Relaxed surfaces of Eu2CdZn (P4/mmm)

Miller indices refer to the conventional cell with roughly a = 3.8 Å, c = 7.8 Å. A slab's termination, or an adsorbate's site, needn't be the most stable one. Unless it was free, the lattice is the bulk crystal's, which may come from another functional.

A (110) slab (4 Cd, 8 Eu and 4 Zn atoms), relaxed in RPBE:
16
Lattice="5.5313 0 0 0 7.8245 0 0 0 23.757" pbc="T T F"
Eu 0 2.041 7.734
Eu 0 5.783 7.734
Cd 2.766 0 7.834
Zn 2.766 3.912 7.905
Cd 0 0 10.448
Zn 0 3.912 10.425
Eu 2.766 2.067 10.526
Eu 2.766 5.757 10.526
Eu 0 2.068 13.231
Eu 0 5.757 13.231
Cd 2.766 0 13.308
Zn 2.766 3.912 13.333
Cd 0 0 15.923
Zn 0 3.912 15.853
Eu 2.766 2.041 16.023
Eu 2.766 5.784 16.023

A (110) slab with H added as an adsorbate (4 Cd, 8 Eu, 1 H and 4 Zn atoms, net moment 0.3 μB), relaxed in RPBE with the first 8 atoms held:
17
Lattice="5.5313 0 0 0 7.8245 0 0 0 23.757" pbc="T T F"
Eu 0 2.041 6.484
Eu 0 5.783 6.484
Cd 2.766 0 6.584
Zn 2.766 3.912 6.655
Cd 0 0 9.198
Zn 0 3.912 9.175
Eu 2.766 2.067 9.276
Eu 2.766 5.757 9.276
Eu 0.022 2.084 11.996
Eu 0.022 5.741 11.996
Cd 2.792 0 12.073
Zn 2.864 3.912 12.053
Cd 5.482 0 14.646
Zn 5.34 3.912 14.687
Eu 2.725 2.085 14.802
Eu 2.725 5.74 14.802
H 3.901 3.912 15.846

A (110) slab with H added as an adsorbate (4 Cd, 8 Eu, 1 H and 4 Zn atoms, net moment 0.3 μB), relaxed in RPBE with the first 8 atoms held:
17
Lattice="5.5313 0 0 0 7.8245 0 0 0 23.757" pbc="T T F"
Eu 0 2.041 6.484
Eu 0 5.783 6.484
Cd 2.766 0 6.584
Zn 2.766 3.912 6.655
Cd 0 0 9.198
Zn 0 3.912 9.175
Eu 2.766 2.067 9.276
Eu 2.766 5.757 9.276
Eu 0 2.07 11.975
Eu 0 5.755 11.975
Cd 2.766 0 12.125
Zn 2.766 3.912 12.118
Zn 0 3.912 14.506
Cd 0 0 14.63
Eu 2.766 2.097 14.901
Eu 2.766 5.727 14.901
H 2.766 3.912 16.262

A (110) slab with H added as an adsorbate (4 Cd, 8 Eu, 1 H and 4 Zn atoms, net moment 0.2 μB), relaxed in RPBE with the first 8 atoms held:
17
Lattice="5.5313 0 0 0 7.8245 0 0 0 23.757" pbc="T T F"
Eu 0 2.041 6.484
Eu 0 5.783 6.484
Cd 2.766 0 6.584
Zn 2.766 3.912 6.655
Cd 0 0 9.198
Zn 0 3.912 9.175
Eu 2.766 2.067 9.276
Eu 2.766 5.757 9.276
Cd 2.847 0 12.028
Eu 0.023 2.059 11.993
Eu 0.023 5.765 11.993
Zn 2.792 3.912 12.093
Zn 5.507 3.912 14.58
Cd 5.421 0 14.747
Eu 2.752 1.974 14.824
Eu 2.752 5.851 14.824
H 3.605 0 15.89

A (110) slab with OH added as an adsorbate (4 Cd, 8 Eu, 1 H, 1 O and 4 Zn atoms, net moment 0.5 μB), relaxed in RPBE with the first 8 atoms held:
18
Lattice="5.5313 0 0 0 7.8245 0 0 0 23.757" pbc="T T F"
Eu 0 2.041 6.484
Eu 0 5.783 6.484
Cd 2.766 0 6.584
Zn 2.766 3.912 6.655
Cd 0 0 9.198
Zn 0 3.912 9.175
Eu 2.766 2.067 9.276
Eu 2.766 5.757 9.276
Eu 5.52 2.046 11.959
Eu 5.52 5.779 11.959
Cd 2.751 0 12.132
Zn 2.746 3.912 12.149
Zn 5.5 3.913 14.385
Cd 5.51 0 14.637
Eu 2.737 2.098 14.966
Eu 2.737 5.727 14.965
O 2.616 3.911 16.483
H 2.119 3.909 17.316

A (110) slab with N added as an adsorbate (4 Cd, 8 Eu, 1 N and 4 Zn atoms), relaxed in RPBE with the first 8 atoms held:
17
Lattice="5.5313 0 0 0 7.8245 0 0 0 23.757" pbc="T T F"
Eu 0 2.041 6.484
Eu 0 5.783 6.484
Cd 2.766 0 6.584
Zn 2.766 3.912 6.655
Cd 0 0 9.198
Zn 0 3.912 9.175
Eu 2.766 2.067 9.276
Eu 2.766 5.757 9.276
Cd 2.779 0.048 12.027
Eu 5.514 2.048 11.983
Zn 2.793 3.854 12.024
Eu 0.021 5.788 12.095
N 0.364 5.715 14.449
Zn 5.402 3.841 14.639
Cd 5.44 0.112 14.746
Eu 2.74 2.028 14.76
Eu 2.663 5.81 14.756

A (110) slab with N added as an adsorbate (4 Cd, 8 Eu, 1 N and 4 Zn atoms, net moment 0.2 μB), relaxed in RPBE with the first 8 atoms held:
17
Lattice="5.5313 0 0 0 7.8245 0 0 0 23.757" pbc="T T F"
Eu 0 2.041 6.484
Eu 0 5.783 6.484
Cd 2.766 0 6.584
Zn 2.766 3.912 6.655
Cd 0 0 9.198
Zn 0 3.912 9.175
Eu 2.766 2.067 9.276
Eu 2.766 5.757 9.276
Zn 2.766 3.984 12.018
Eu 0 5.778 11.97
Cd 2.766 7.781 12.018
Eu 0 2.044 12.118
N 0 2.098 14.492
Zn 0 4.032 14.631
Eu 2.766 2.04 14.713
Eu 2.766 5.81 14.743
Cd 0 7.686 14.726

A (110) slab with N added as an adsorbate (4 Cd, 8 Eu, 1 N and 4 Zn atoms, net moment 0.6 μB), relaxed in RPBE with the first 8 atoms held:
17
Lattice="5.5313 0 0 0 7.8245 0 0 0 23.757" pbc="T T F"
Eu 0 2.041 6.484
Eu 0 5.783 6.484
Cd 2.766 0 6.584
Zn 2.766 3.912 6.655
Cd 0 0 9.198
Zn 0 3.912 9.175
Eu 2.766 2.067 9.276
Eu 2.766 5.757 9.276
Eu 5.47 2.135 11.974
Eu 5.47 5.689 11.974
Cd 2.672 0 12.13
Zn 2.733 3.912 12.171
N 1.071 3.912 13.528
Zn 4.76 3.912 14.515
Cd 4.896 0 14.555
Eu 2.116 2.131 14.8
Eu 2.116 5.694 14.8

A (110) slab with Eu4 beyond the crystal's formula (8 Cd, 20 Eu and 8 Zn atoms, net moment 31.1 μB), relaxed in r2SCAN:
36
Lattice="7.6058 0 0 0 10.7969 0 0 0 26.2569" pbc="T T F"
Eu 1.977 5.409 7.747
Eu 5.628 5.409 7.747
Eu 1.977 10.786 7.747
Eu 5.628 10.786 7.747
Cd 0 8.098 7.828
Zn 3.803 8.098 7.868
Zn 3.803 0.012 10.382
Cd 0 5.402 10.416
Zn 3.803 5.386 10.382
Eu 2.023 8.098 10.444
Eu 5.583 8.098 10.444
Cd 0 10.793 10.416
Eu 1.997 2.699 10.479
Eu 5.609 2.699 10.479
Eu 2.019 0 13.128
Eu 5.587 0 13.128
Cd 0 2.699 13.13
Zn 3.803 2.699 13.123
Eu 2.019 5.398 13.128
Eu 5.587 5.398 13.128
Cd 0 8.098 13.127
Zn 3.803 8.098 13.134
Cd 0 0.004 15.841
Eu 2.023 2.699 15.813
Eu 5.583 2.699 15.813
Cd 0 5.395 15.841
Eu 1.997 8.098 15.778
Eu 5.609 8.098 15.778
Zn 3.803 5.411 15.874
Zn 3.803 10.784 15.874
Cd 0 2.699 18.429
Zn 3.803 2.699 18.389
Eu 1.977 0.011 18.51
Eu 5.628 0.011 18.51
Eu 1.977 5.387 18.51
Eu 5.628 5.387 18.51

A (110) slab (4 Cd, 8 Eu and 4 Zn atoms), relaxed in r2SCAN:
16
Lattice="5.3985 0 0 0 7.6058 0 0 0 23.5577" pbc="T T F"
Eu 0 1.985 7.678
Eu 0 5.621 7.678
Cd 2.699 0 7.922
Zn 2.699 3.803 7.953
Cd 0 0 10.313
Zn 0 3.803 10.301
Eu 2.699 2.018 10.498
Eu 2.699 5.588 10.498
Eu 0 2.018 13.06
Eu 0 5.588 13.06
Cd 2.699 0 13.246
Zn 2.699 3.803 13.255
Cd 0 0 15.644
Zn 0 3.803 15.607
Eu 2.699 1.988 15.875
Eu 2.699 5.618 15.875

A (110) slab with Eu4Zn4 beyond the crystal's formula (6 Cd, 16 Eu and 10 Zn atoms), relaxed in r2SCAN:
32
Lattice="7.6058 0 0 0 10.7969 0 0 0 23.5577" pbc="T T F"
Eu 1.961 5.473 7.695
Eu 5.644 5.473 7.695
Eu 1.959 10.725 7.719
Eu 5.647 10.725 7.719
Cd 0 2.702 7.857
Zn 3.803 2.702 7.905
Zn 3.803 8.097 7.969
Zn 0 8.096 8.106
Cd 0 5.405 10.329
Zn 3.803 5.404 10.305
Zn 3.803 10.792 10.338
Cd 0 10.792 10.372
Eu 2.014 2.697 10.453
Eu 5.592 2.697 10.453
Eu 2.004 8.101 10.498
Eu 5.602 8.101 10.498
Eu 2.015 0.003 13.105
Eu 5.591 0.003 13.105
Eu 2.004 5.395 13.059
Eu 5.602 5.395 13.059
Cd 0 2.704 13.186
Zn 3.803 2.704 13.22
Cd 0 8.091 13.228
Zn 3.803 8.092 13.253
Zn 0 5.4 15.452
Zn 3.803 5.399 15.589
Cd 0 10.794 15.7
Zn 3.803 10.795 15.653
Eu 1.959 2.771 15.839
Eu 5.647 2.771 15.839
Eu 1.961 8.023 15.863
Eu 5.645 8.023 15.863

A (110) slab with Cd4Eu4 beyond the crystal's formula (10 Cd, 16 Eu and 6 Zn atoms), relaxed in r2SCAN:
32
Lattice="7.6058 0 0 0 10.7969 0 0 0 23.5577" pbc="T T F"
Eu 1.966 0.072 7.633
Eu 5.64 0.072 7.633
Eu 1.967 5.328 7.656
Eu 5.639 5.328 7.656
Cd 3.803 8.101 7.754
Cd 0 8.103 7.876
Cd 0 2.699 7.967
Zn 3.803 2.698 7.992
Cd 0 0.009 10.276
Zn 3.803 0.005 10.252
Cd 0 5.388 10.303
Zn 3.803 5.394 10.288
Eu 2.021 2.7 10.534
Eu 5.584 2.7 10.534
Eu 1.998 8.096 10.491
Eu 5.607 8.096 10.491
Eu 2.022 10.795 13.024
Eu 5.584 10.795 13.024
Eu 1.999 5.4 13.067
Eu 5.607 5.4 13.067
Cd 0 2.689 13.281
Zn 3.803 2.693 13.305
Cd 0 8.107 13.254
Zn 3.803 8.102 13.269
Cd 0 0 15.589
Zn 3.803 0.002 15.567
Cd 0 5.396 15.68
Cd 3.803 5.397 15.804
Eu 1.965 2.627 15.925
Eu 5.64 2.627 15.925
Eu 1.967 8.168 15.902
Eu 5.639 8.168 15.902

A (110) slab with Eu2 beyond the crystal's formula (8 Cd, 18 Eu and 8 Zn atoms, net moment 15.4 μB), relaxed in r2SCAN:
34
Lattice="5.3985 0 0 0 15.2117 0 0 0 26.2569" pbc="T T F"
Eu 0 5.633 7.721
Eu 0 1.925 7.767
Eu 0 9.745 7.784
Zn 2.699 3.805 7.935
Cd 2.699 7.643 7.939
Eu 2.699 13.235 10.224
Zn 0 3.795 10.353
Cd 0 7.627 10.374
Cd 0 0.012 10.488
Eu 2.699 1.997 10.469
Eu 2.699 5.566 10.495
Eu 2.699 9.617 10.517
Zn 0 11.373 10.521
Zn 2.699 11.5 13.05
Cd 2.699 0 13.128
Eu 0 2.016 13.124
Eu 0 5.596 13.109
Cd 2.699 7.606 13.128
Eu 0 9.615 13.148
Eu 0 13.196 13.133
Zn 2.699 3.712 13.207
Zn 0 3.838 15.736
Eu 2.699 5.595 15.74
Eu 2.699 9.646 15.762
Eu 2.699 13.215 15.788
Cd 0 15.2 15.769
Cd 0 7.585 15.883
Zn 0 11.417 15.904
Eu 2.699 1.977 16.033
Cd 2.699 7.569 18.317
Zn 2.699 11.407 18.322
Eu 0 5.466 18.473
Eu 0 9.578 18.536
Eu 0 13.287 18.49

A (110) slab with Eu4Zn4 beyond the crystal's formula (2 Cd, 8 Eu and 6 Zn atoms), relaxed in r2SCAN:
16
Lattice="5.3985 0 0 0 7.6058 0 0 0 23.5577" pbc="T T F"
Eu 0 1.939 7.724
Eu 0 5.667 7.724
Zn 2.699 3.803 7.938
Zn 2.699 0 8.063
Zn 0 3.803 10.325
Cd 0 0 10.369
Eu 2.699 2.003 10.465
Eu 2.699 5.603 10.465
Eu 0 2.003 13.093
Eu 0 5.603 13.093
Cd 2.699 0 13.189
Zn 2.699 3.803 13.233
Zn 0 0 15.495
Zn 0 3.803 15.62
Eu 2.699 1.939 15.834
Eu 2.699 5.667 15.834

A (110) slab with Eu6 beyond the crystal's formula (8 Cd, 22 Eu and 8 Zn atoms, net moment 17 μB), relaxed in r2SCAN:
38
Lattice="7.6058 0 0 0 10.7969 0 0 0 31.6554" pbc="T T F"
Eu 3.803 8.098 9.369
Cd 0.001 8.098 10.183
Eu 1.867 0.379 10.496
Eu 5.74 0.375 10.495
Eu 1.867 5.02 10.496
Eu 5.74 5.023 10.495
Zn 3.804 2.699 10.991
Eu 2.05 8.098 12.875
Eu 5.555 8.098 12.876
Zn 3.804 0.041 13.004
Zn 3.804 5.357 13.004
Cd 0.001 5.47 13.193
Cd 0.001 10.725 13.193
Eu 1.947 2.699 13.422
Eu 5.66 2.699 13.421
Cd 0 8.098 15.48
Zn 3.801 8.098 15.596
Eu 2.041 -0.001 15.828
Eu 5.565 0.001 15.827
Eu 2.041 5.399 15.828
Eu 5.565 5.398 15.827
Zn 3.804 2.699 16.06
Cd 0 2.699 16.176
Eu 1.946 8.098 18.235
Eu 5.658 8.098 18.233
Cd -0.001 0.072 18.462
Cd -0.001 5.327 18.462
Zn 3.802 5.44 18.651
Zn 3.802 10.756 18.651
Eu 2.051 2.699 18.779
Eu 5.556 2.699 18.78
Zn 3.802 8.098 20.665
Eu 1.866 5.774 21.161
Eu 5.739 5.777 21.159
Eu 1.866 10.422 21.161
Eu 5.739 10.418 21.159
Cd 7.605 2.699 21.472
Eu 3.803 2.699 22.286

A (110) slab with Cd2Eu10 beyond the crystal's formula (8 Cd, 22 Eu and 6 Zn atoms, net moment 17.2 μB), relaxed in r2SCAN:
36
Lattice="7.6058 0 0 0 10.7969 0 0 0 31.6554" pbc="T T F"
Eu 3.796 8.098 9.376
Cd 7.602 8.098 10.17
Eu 1.878 0.458 10.498
Eu 5.72 0.458 10.504
Eu 1.878 4.941 10.498
Eu 5.72 4.94 10.504
Eu 2.018 8.098 12.861
Eu 5.587 8.098 12.859
Zn 3.8 5.4 13.041
Zn 3.8 10.795 13.041
Cd 7.605 5.429 13.18
Cd 7.605 10.766 13.18
Eu 1.982 2.699 13.426
Eu 5.618 2.699 13.435
Cd 0 8.098 15.531
Zn 3.804 8.098 15.556
Eu 2.039 0.002 15.827
Eu 2.039 5.397 15.827
Eu 5.567 5.4 15.828
Eu 5.567 10.795 15.828
Cd 0 2.699 16.124
Zn 3.802 2.699 16.099
Eu 1.988 8.098 18.22
Eu 5.624 8.098 18.23
Cd 0.001 0.031 18.475
Cd 0.001 5.368 18.475
Zn 3.806 0.002 18.614
Zn 3.806 5.396 18.614
Eu 2.019 2.699 18.797
Eu 5.588 2.699 18.794
Eu 1.886 5.857 21.151
Eu 5.728 5.856 21.157
Eu 1.886 10.339 21.151
Eu 5.728 10.339 21.157
Cd 0.004 2.699 21.485
Eu 3.81 2.699 22.279

A (110) slab with Eu8 beyond the crystal's formula (6 Cd, 20 Eu and 6 Zn atoms), relaxed in r2SCAN:
32
Lattice="7.6058 0 0 0 10.7969 0 0 0 28.9561" pbc="T T F"
Eu 1.975 0.016 7.777
Eu 5.631 0.016 7.777
Zn 3.803 0.008 10.297
Eu 1.987 8.064 10.426
Eu 5.619 8.064 10.426
Cd 0 10.795 10.353
Eu 1.976 2.731 10.481
Eu 5.63 2.731 10.481
Eu 2.024 0.004 13.081
Eu 5.582 0.004 13.081
Zn 3.803 2.715 13.137
Cd 0 8.11 13.072
Zn 3.803 8.083 13.064
Cd 0 2.695 13.187
Eu 1.996 5.398 13.226
Eu 5.61 5.398 13.226
Eu 1.996 8.097 15.73
Eu 5.61 8.097 15.73
Cd 0 0.003 15.77
Zn 3.803 10.78 15.82
Eu 2.024 2.694 15.876
Eu 5.582 2.694 15.876
Cd 0 5.385 15.884
Zn 3.803 5.412 15.893
Eu 1.987 5.432 18.53
Eu 5.619 5.432 18.53
Eu 1.976 10.763 18.476
Eu 5.63 10.763 18.476
Cd 0 2.7 18.604
Zn 3.803 2.69 18.659
Eu 1.975 2.683 21.179
Eu 5.631 2.683 21.179

A (110) slab with Eu4Zn2 beyond the crystal's formula (8 Cd, 20 Eu and 10 Zn atoms, net moment 31.9 μB), relaxed in r2SCAN:
38
Lattice="7.6058 0 0 0 10.7969 0 0 0 26.2569" pbc="T T F"
Eu 2.001 0.028 7.749
Eu 5.605 0.028 7.749
Eu 2.001 5.37 7.749
Eu 5.605 5.37 7.749
Cd 0 8.098 7.839
Zn 3.803 8.098 7.87
Zn 3.803 2.699 7.95
Zn 3.803 0.04 10.389
Cd 0 5.447 10.416
Zn 3.803 5.359 10.389
Eu 2.045 8.098 10.435
Eu 5.561 8.098 10.435
Cd 0 10.748 10.416
Eu 1.975 2.699 10.489
Eu 5.631 2.699 10.489
Eu 2.015 0 13.128
Eu 5.591 0 13.128
Zn 3.803 2.699 13.113
Eu 2.015 5.398 13.128
Eu 5.591 5.398 13.128
Cd 0 8.098 13.062
Zn 3.803 8.098 13.144
Cd 0 2.699 13.195
Cd 0 0.049 15.841
Eu 2.045 2.699 15.822
Eu 5.561 2.699 15.822
Cd 0 5.35 15.841
Eu 1.975 8.098 15.768
Eu 5.631 8.098 15.768
Zn 3.803 5.438 15.868
Zn 3.803 10.757 15.868
Zn 3.803 8.098 18.307
Cd 0 2.699 18.418
Zn 3.803 2.699 18.387
Eu 2.001 5.427 18.508
Eu 5.605 5.427 18.508
Eu 2.001 10.769 18.508
Eu 5.605 10.769 18.508

A (110) slab with Cd2Eu4 beyond the crystal's formula (10 Cd, 20 Eu and 8 Zn atoms, net moment 31 μB), relaxed in r2SCAN:
38
Lattice="5.3985 0 0 0 15.2117 0 0 0 26.2569" pbc="T T F"
Eu 0 1.999 7.734
Eu 0 5.606 7.734
Eu 0 9.49 7.68
Eu 0 13.327 7.68
Cd 2.699 0.085 7.872
Cd 2.699 7.521 7.872
Zn 2.699 3.803 7.964
Zn 0 11.409 10.321
Cd 0 0.025 10.393
Zn 0 3.803 10.402
Cd 0 7.581 10.393
Eu 2.699 9.613 10.423
Eu 2.699 13.204 10.423
Eu 2.699 2.016 10.508
Eu 2.699 5.59 10.508
Cd 2.699 0 13.128
Cd 2.699 7.606 13.128
Eu 0 9.628 13.084
Zn 2.699 11.409 13.071
Eu 0 13.189 13.084
Eu 0 2.022 13.173
Zn 2.699 3.803 13.185
Eu 0 5.583 13.173
Eu 2.699 9.622 15.749
Eu 2.699 13.196 15.749
Eu 2.699 2.007 15.834
Eu 2.699 5.599 15.834
Zn 0 3.803 15.936
Cd 0 7.631 15.864
Zn 0 11.409 15.855
Cd 0 15.187 15.864
Zn 2.699 11.409 18.293
Cd 2.699 7.69 18.385
Cd 2.699 15.127 18.385
Eu 0 9.605 18.523
Eu 0 13.212 18.523
Eu 0 1.884 18.577
Eu 0 5.722 18.577

A (110) slab with Eu8Zn2 beyond the crystal's formula (6 Cd, 20 Eu and 8 Zn atoms, net moment 31 μB), relaxed in r2SCAN:
34
Lattice="7.6058 0 0 0 10.7969 0 0 0 26.2569" pbc="T T F"
Eu 1.97 5.573 7.754
Eu 5.636 5.573 7.754
Eu 1.97 10.623 7.754
Eu 5.636 10.623 7.754
Zn 3.803 8.098 8.029
Zn 3.803 5.442 10.345
Zn 3.803 10.754 10.345
Cd 0 0.048 10.428
Eu 2.032 2.699 10.384
Eu 5.573 2.699 10.384
Cd 0 5.351 10.428
Eu 1.971 8.098 10.554
Eu 5.635 8.098 10.554
Cd 0 2.699 12.977
Eu 2.018 0 13.128
Eu 5.588 0 13.128
Zn 3.803 2.699 13.073
Eu 2.018 5.398 13.128
Eu 5.588 5.398 13.128
Zn 3.803 8.098 13.183
Cd 0 8.098 13.28
Eu 1.971 2.699 15.703
Eu 5.635 2.699 15.703
Cd 0 5.446 15.829
Cd 0 10.749 15.829
Zn 3.803 0.043 15.911
Zn 3.803 5.355 15.911
Eu 2.032 8.098 15.873
Eu 5.573 8.098 15.873
Zn 3.803 2.699 18.227
Eu 1.97 0.174 18.503
Eu 5.636 0.174 18.503
Eu 1.97 5.224 18.503
Eu 5.636 5.224 18.503

A (110) slab with Eu4Zn2 beyond the crystal's formula (3 Cd, 10 Eu and 5 Zn atoms, net moment 15.5 μB), relaxed in r2SCAN:
18
Lattice="5.3985 0 0 0 7.6058 0 0 0 26.2569" pbc="T T F"
Eu 0 2.023 7.758
Eu 0 5.583 7.758
Zn 2.699 3.803 7.893
Cd 0 0 10.432
Zn 0 3.803 10.387
Eu 2.699 2.004 10.455
Eu 2.699 5.602 10.455
Cd 2.699 0 13.128
Eu 0 2.015 13.128
Zn 2.699 3.803 13.128
Eu 0 5.59 13.128
Cd 0 0 15.825
Eu 2.699 2.004 15.802
Eu 2.699 5.602 15.802
Zn 0 3.803 15.87
Zn 2.699 3.803 18.364
Eu 0 2.023 18.498
Eu 0 5.583 18.498

A (110) slab with Eu14Zn4 beyond the crystal's formula (4 Cd, 22 Eu and 8 Zn atoms), relaxed in r2SCAN:
34
Lattice="5.3985 0 0 0 15.2117 0 0 0 28.9561" pbc="T T F"
Eu 0 3.625 7.683
Eu 0 14.722 8.614
Eu 0 7.489 9.538
Eu 2.699 10.124 10.224
Zn 0 11.822 10.439
Eu 2.699 1.874 10.466
Eu 2.699 5.229 10.498
Zn 0 3.708 10.654
Eu 2.699 13.431 10.859
Cd 2.699 7.733 12.652
Eu 0 9.703 12.866
Eu 0 5.608 13.096
Eu 0 1.935 13.238
Zn 2.699 3.634 13.189
Zn 2.699 11.4 13.159
Eu 0 13.296 13.317
Cd 2.699 0.163 13.395
Cd 0 7.769 15.572
Eu 2.699 5.69 15.651
Eu 2.699 9.541 15.73
Zn 0 3.794 15.808
Zn 0 11.24 15.779
Eu 2.699 13.213 15.872
Eu 2.699 2.097 16.102
Cd 0 0.127 16.315
Eu 0 5.825 18.109
Zn 2.699 11.313 18.314
Zn 2.699 4.216 18.528
Eu 0 9.48 18.501
Eu 0 12.834 18.469
Eu 0 2.518 18.742
Eu 2.699 15.095 19.429
Eu 2.699 7.117 20.353
Eu 2.699 11.231 21.285

A (102) slab (8 Cd, 16 Eu and 8 Zn atoms), relaxed in r2SCAN+rVV10:
32
Lattice="7.5643 0 0 0 10.6839 0 0 0 23.6323" pbc="T T F"
Eu 0 3.921 7.594
Eu 3.782 3.921 7.594
Cd 1.891 6.729 7.904
Cd 5.673 6.729 7.904
Eu 0 9.553 7.851
Eu 3.782 9.553 7.851
Zn 1.891 1.44 8.154
Zn 5.673 1.44 8.154
Cd 1.891 3.988 10.257
Cd 5.673 3.988 10.257
Zn 1.891 9.339 10.396
Zn 5.673 9.339 10.396
Eu 0 1.239 10.571
Eu 3.782 1.239 10.571
Eu 0 6.745 10.554
Eu 3.782 6.745 10.554
Eu 0 4.063 13.062
Eu 3.782 4.063 13.062
Eu 0 9.241 13.078
Eu 3.782 9.241 13.078
Zn 1.891 6.646 13.236
Zn 5.673 6.646 13.236
Cd 1.891 1.313 13.375
Cd 5.673 1.313 13.375
Zn 1.891 3.861 15.478
Zn 5.673 3.861 15.478
Cd 1.891 9.256 15.729
Cd 5.673 9.256 15.729
Eu 0 6.432 15.781
Eu 3.782 6.432 15.781
Eu 0 1.38 16.038
Eu 3.782 1.38 16.038

A (110) slab (4 Cd, 8 Eu and 4 Zn atoms), relaxed in r2SCAN+rVV10:
16
Lattice="5.3488 0 0 0 7.5451 0 0 0 23.4831" pbc="T T F"
Eu 0 1.973 7.655
Eu 0 5.572 7.655
Cd 2.674 0 7.925
Zn 2.674 3.773 7.943
Cd 0 0 10.279
Zn 0 3.773 10.266
Eu 2.674 2.001 10.479
Eu 2.674 5.544 10.479
Eu 0 2.002 13.004
Eu 0 5.543 13.004
Cd 2.674 0 13.204
Zn 2.674 3.773 13.218
Zn 0 3.773 15.54
Cd 0 0 15.557
Eu 2.674 1.972 15.829
Eu 2.674 5.573 15.829

A (212) slab (14 Cd, 28 Eu and 14 Zn atoms), relaxed in r2SCAN+rVV10:
56
Lattice="10.6839 0 0 -0.0272 13.0906 0 0 0 26.3558" pbc="T T F"
Eu 6.727 10.22 7.666
Eu 6.55 3.437 7.752
Cd 6.665 6.793 8.089
Zn 6.405 0.25 8.337
Eu 3.742 1.428 9.138
Eu 9.584 7.795 9.171
Eu 9.245 0.989 9.272
Eu 3.797 7.803 9.284
Cd 9.271 4.382 9.378
Zn 4.188 4.567 9.522
Zn 9.107 10.886 9.54
Cd 4.184 11.187 9.466
Zn 6.537 2.138 10.649
Cd 6.706 8.758 10.674
Eu 1.423 5.399 10.83
Eu 1.198 11.786 10.829
Cd 1.174 2.118 10.918
Eu 6.659 5.419 11.005
Zn 1.277 8.595 11.036
Eu 6.766 12.069 11.062
Cd 3.945 0.051 12.156
Zn 4.008 6.571 12.247
Zn 9.432 0.025 12.4
Eu 9.159 3.219 12.386
Eu 4.069 3.335 12.425
Cd 9.468 6.597 12.37
Eu 9.379 9.885 12.425
Eu 3.968 9.754 12.482
Eu 1.307 1.042 13.933
Eu 6.718 1.173 13.875
Eu 6.617 7.592 13.932
Cd 1.218 4.33 13.988
Eu 1.527 7.707 13.971
Zn 1.254 10.902 13.958
Zn 6.679 4.356 14.11
Cd 6.741 10.877 14.201
Zn 9.408 2.332 15.321
Eu 3.893 11.949 15.296
Eu 4.028 5.508 15.352
Cd 9.511 8.809 15.44
Eu 9.264 5.528 15.527
Eu 9.461 12.231 15.529
Cd 3.979 2.169 15.683
Zn 4.149 8.789 15.708
Zn 1.579 0.04 16.817
Zn 6.498 6.362 16.835
Cd 6.475 12.832 16.891
Cd 1.415 6.544 16.979
Eu 6.888 3.125 17.073
Eu 1.441 9.937 17.086
Eu 1.102 3.131 17.186
Eu 6.943 9.501 17.22
Zn 4.28 10.678 18.021
Cd 4.02 4.135 18.268
Eu 4.136 7.491 18.605
Eu 3.959 0.708 18.692

A (212) slab (14 Cd, 28 Eu and 14 Zn atoms), relaxed in r2SCAN+rVV10:
56
Lattice="10.6839 0 0 -0.0272 13.0906 0 0 0 24.8124" pbc="T T F"
Eu 1.407 3.426 7.659
Eu 6.735 9.971 7.659
Eu 6.507 3.254 7.753
Eu 1.152 9.799 7.753
Cd 6.785 6.544 7.962
Cd 1.429 13.089 7.962
Zn 6.596 0.006 8.081
Zn 1.241 6.551 8.081
Cd 9.308 4.428 9.206
Cd 3.953 10.973 9.206
Eu 9.291 1.008 9.293
Eu 3.936 7.554 9.293
Eu 4.084 1.177 9.357
Zn 3.946 4.338 9.379
Eu 9.412 7.722 9.357
Zn 9.275 10.884 9.379
Cd 1.337 2.191 10.772
Zn 6.692 2.162 10.78
Zn 1.337 8.707 10.78
Cd 6.665 8.736 10.772
Eu 1.407 5.477 10.901
Eu 6.735 12.022 10.901
Eu 6.583 5.35 10.952
Eu 1.228 11.895 10.952
Cd 4.017 0.008 12.406
Zn 9.359 0.008 12.406
Eu 9.274 3.223 12.388
Eu 4.088 3.339 12.424
Zn 4.003 6.554 12.406
Cd 9.345 6.554 12.406
Eu 3.918 9.768 12.388
Eu 9.416 9.884 12.424
Eu 1.271 1.085 13.911
Eu 6.778 1.212 13.861
Eu 6.599 7.631 13.911
Eu 1.423 7.758 13.861
Cd 1.341 4.371 14.04
Zn 6.67 4.4 14.033
Zn 1.314 10.945 14.033
Cd 6.669 10.917 14.04
Zn 9.415 2.224 15.434
Zn 4.06 8.769 15.434
Eu 9.278 5.385 15.455
Eu 4.071 5.554 15.52
Eu 3.922 11.93 15.455
Eu 9.399 12.099 15.52
Cd 4.053 2.134 15.606
Cd 9.382 8.68 15.606
Zn 1.437 0.011 16.732
Zn 6.765 6.556 16.732
Cd 6.577 0.018 16.85
Cd 1.221 6.564 16.85
Eu 6.855 3.308 17.059
Eu 1.499 9.853 17.059
Eu 1.271 3.136 17.153
Eu 6.599 9.681 17.153
